Relaxed structures: Sr2AlNbO6

In Sr2AlNbO6, a fraction x of the Sr atoms was replaced by Mg. Every composition used one cell of 10 atoms with 2 of these sites, and the atoms and the lattice relaxed.

Sr2AlNbO6 (Fm-3m), relaxed in AM05 (ABINIT):
{"group": "Fm-3m", "cell": {"a": 7.769}, "sites": [["Al", "4a", 0, 0, 0], ["Nb", "4b", 0, 0, 0.5], ["O", "24e", 0, 0, 0.2457], ["Sr", "8c", 0.25, 0.25, 0.25]]}

SrMgAlNbO6 (F-43m), unstable to distortion according to a learned potential, relaxed in PBEsol (VASP):
{"group": "F-43m", "cell": {"a": 7.669}, "sites": [["Al", "4a", 0, 0, 0], ["Mg", "4d", 0.25, 0.25, 0.75], ["Nb", "4b", 0, 0, 0.5], ["O", "24f", 0, 0, 0.2445], ["Sr", "4c", 0.25, 0.25, 0.25]]}

SrMgAlNbO6 (F-43m), unstable to distortion according to a learned potential, relaxed in r2SCAN (VASP):
{"group": "F-43m", "cell": {"a": 7.68}, "sites": [["Al", "4a", 0, 0, 0], ["Mg", "4d", 0.25, 0.25, 0.75], ["Nb", "4b", 0, 0, 0.5], ["O", "24f", 0, 0, 0.2442], ["Sr", "4c", 0.25, 0.25, 0.25]]}

SrMgAlNbO6 (F-43m), unstable to distortion according to a learned potential, relaxed in AM05 (ABINIT):
{"group": "F-43m", "cell": {"a": 7.671}, "sites": [["Al", "4a", 0, 0, 0], ["Mg", "4d", 0.25, 0.25, 0.75], ["Nb", "4b", 0, 0, 0.5], ["O", "24f", 0, 0, 0.2445], ["Sr", "4c", 0.25, 0.25, 0.25]]}

Mg2AlNbO6 (Fm-3m), unstable to distortion according to a learned potential, relaxed in AM05 (ABINIT):
{"group": "Fm-3m", "cell": {"a": 7.563}, "sites": [["Al", "4a", 0, 0, 0], ["Mg", "8c", 0.25, 0.25, 0.25], ["Nb", "4b", 0, 0, 0.5], ["O", "24e", 0, 0, 0.2433]]}
